Relaxed point defects in WTi4Ge3 (I4/mcm)

Each is one defect in a periodic cell, named by the atoms that it adds and removes. Nearby atoms may have rearranged, and its site needn't be the most stable one. Unless it was free, the lattice is the bulk crystal's, which may come from another functional.

One Ti vacancy (Ge18Ti23W6), relaxed in r2SCAN:
47
Lattice="0 9.9141 0 -9.9141 0 0 4.957 -4.957 7.6667" pbc="T T T"
Ti -2.226 0.733 0
Ge -6.569 1.571 0
Ti -4.159 2.744 0
Ge -1.54 3.319 0
Ti -7.32 4.084 0
Ti -2.77 5.708 0
Ge -8.258 6.568 0
Ti -5.684 7.179 0
Ti -0.732 7.71 0
Ge -3.297 8.27 0
Ti -7.704 9.113 0
W -4.928 -0.026 1.272
Ge 0.042 0.052 1.257
Ge -4.995 4.933 1.265
W -0.004 4.993 1.283
Ti -2.19 -0.751 2.545
Ti -0.735 2.239 2.509
Ti -2.748 4.194 2.525
Ti -7.165 5.722 2.547
Ti -4.212 7.17 2.539
Ge -6.587 -1.619 2.571
Ti -7.689 0.767 2.556
Ge -3.317 1.62 2.556
Ti -5.711 2.732 2.552
Ge 1.637 3.355 2.628
Ge -1.643 6.587 2.556
Ti 0.745 7.698 2.561
W -4.967 0.023 3.825
Ge 0.004 0 3.831
Ge -4.953 4.957 3.836
W -0.01 4.98 3.841
Ge -3.32 -1.602 5.038
Ti -0.753 -2.225 5.115
Ti 2.21 -0.763 5.141
Ti -2.208 0.765 5.12
Ge -6.6 1.63 5.111
Ti 0.745 2.213 5.127
Ti -4.212 2.741 5.106
Ge -1.63 3.339 5.096
Ti 2.767 4.206 5.121
Ti -2.732 5.724 5.111
Ge 1.64 6.577 5.11
Ti -5.692 -2.718 5.158
W -4.961 0.036 6.384
Ge -0.038 -0.024 6.401
W 0.03 4.931 6.395
Ge -4.915 5.009 6.41

One W vacancy (Ge18Ti24W5), relaxed in r2SCAN:
47
Lattice="0 9.9141 0 -9.9141 0 0 4.957 -4.957 7.6667" pbc="T T T"
Ge -1.585 3.372 0.056
Ge -8.329 6.542 0.056
W -4.957 0 1.278
Ge 0 0 1.278
Ge -4.957 4.957 1.278
Ge 1.585 3.372 2.499
Ge -1.585 6.542 2.499
Ge -6.562 -1.605 2.575
Ti -2.215 -0.769 2.561
Ti -7.699 0.769 2.561
Ge -3.352 1.605 2.575
Ti -0.772 2.196 2.581
Ti -5.726 2.742 2.561
Ti -2.761 4.185 2.581
Ti -7.153 5.729 2.581
Ti -4.188 7.172 2.561
Ti 0.772 7.718 2.581
W 0 4.957 3.723
Ge 0 0 3.831
Ge -4.957 4.957 3.831
W -4.957 0 3.919
Ti -5.723 -2.755 5.107
Ti -0.766 -2.202 5.115
Ge -3.338 -1.619 5.148
Ti 2.202 -0.766 5.107
Ti -2.202 0.766 5.107
Ge -6.576 1.619 5.148
Ti 0.766 2.202 5.115
Ti -4.191 2.755 5.107
Ge -1.619 3.338 5.075
Ti 2.755 4.191 5.115
Ti -2.755 5.723 5.115
Ge 1.619 6.576 5.075
W 0 4.957 6.304
Ge 0 0 6.392
Ge -4.957 4.957 6.392
W -4.957 0 6.499
Ge -1.605 -3.352 7.648
Ti -4.185 -2.761 7.641
Ti -2.196 -0.772 7.641
Ti 2.196 0.772 7.641
Ti 4.185 2.761 7.641
Ge 1.605 3.352 7.648
Ti 2.742 -4.188 7.661
Ti 0.769 -2.215 7.661
Ti -0.769 2.215 7.661
Ti -2.742 4.188 7.661

One Ge vacancy (Ge17Ti24W6), relaxed in r2SCAN:
47
Lattice="0 9.9141 0 -9.9141 0 0 4.957 -4.957 7.6667" pbc="T T T"
Ti -2.207 0.754 0.019
Ge -6.59 1.619 0.016
Ti -9.16 2.207 0.019
Ge -1.619 3.324 0.016
Ge -8.295 6.59 0.016
Ti -0.754 7.707 0.019
Ge -3.324 8.295 0.016
Ti -7.707 9.16 0.019
W -4.957 0 1.278
Ge -4.957 4.957 1.278
W 0 4.957 1.278
Ge -6.59 -1.619 2.54
Ti -2.207 -0.754 2.536
Ti -7.707 0.754 2.536
Ge -3.324 1.619 2.54
Ti -0.754 2.207 2.536
Ge 1.619 3.324 2.54
Ge -1.619 6.59 2.54
Ti 0.754 7.707 2.536
Ti -5.716 2.749 2.566
Ti -2.749 4.198 2.566
Ti -7.166 5.716 2.566
Ti -4.198 7.166 2.566
Ge 0 0 3.694
W -4.957 0 3.83
W 0 4.957 3.83
Ge -4.957 4.957 3.88
Ti -5.717 -2.748 5.113
Ti -0.76 -2.209 5.109
Ge -3.334 -1.623 5.111
Ti 2.209 -0.76 5.109
Ti -2.209 0.76 5.109
Ge -6.58 1.623 5.111
Ti 0.76 2.209 5.109
Ti -4.197 2.748 5.113
Ge -1.623 3.334 5.111
Ti 2.748 4.197 5.113
Ti -2.748 5.717 5.113
Ge 1.623 6.58 5.111
Ge 0 0 6.342
W -4.957 0 6.393
W 0 4.957 6.393
Ge -4.957 4.957 6.528
Ti 0.759 -2.209 7.656
Ti -2.209 -0.759 7.656
Ti 2.209 0.759 7.656
Ti -0.759 2.209 7.656
